Relaxed point defects in Sc3Ti2Pt3 (P63/mcm)

Each is one defect in a periodic cell, named by the atoms that it adds and removes. Nearby atoms may have rearranged, and its site needn't be the most stable one. Unless it was free, the lattice is the bulk crystal's, which may come from another functional.

One interstitial H atom (HPt12Sc12Ti8, net moment 8.2 μB), relaxed in r2SCAN with the lattice free:
33
Lattice="4.0034 6.9341 0 4.0034 -6.9341 0 0 0 -10.4618" pbc="T T T"
Sc 2.013 -0.061 -9.17
Pt 4.795 -0.061 -9.164
Sc 7.017 1.673 -9.17
Pt 1.622 2.73 -9.164
Pt 5.626 4.082 -9.164
Sc 3.013 5.139 -9.17
Ti 4.014 -2.372 -7.859
Ti 4.014 2.25 -7.859
H 4.014 6.873 -7.859
Pt 3.234 -0.061 -6.554
Pt 6.406 2.73 -6.554
Pt 2.403 4.082 -6.554
Sc 6.016 -0.061 -6.548
Sc 1.012 1.673 -6.548
Sc 5.015 5.139 -6.548
Ti 4.014 -2.372 -5.249
Ti 4.014 2.25 -5.249
Sc 2.044 -0.061 -3.948
Pt 4.805 -0.061 -3.941
Sc 7.001 1.7 -3.948
Pt 1.617 2.722 -3.941
Pt 5.621 4.09 -3.941
Sc 2.998 5.112 -3.948
Ti 4.014 -2.372 -2.628
Ti 4.014 2.25 -2.628
Pt 3.224 -0.061 -1.315
Sc 5.984 -0.061 -1.308
Sc 1.028 1.7 -1.308
Pt 6.411 2.722 -1.315
Pt 2.408 4.09 -1.315
Sc 5.031 5.112 -1.308
Ti 4.014 -2.372 -0.007
Ti 4.014 2.25 -0.007
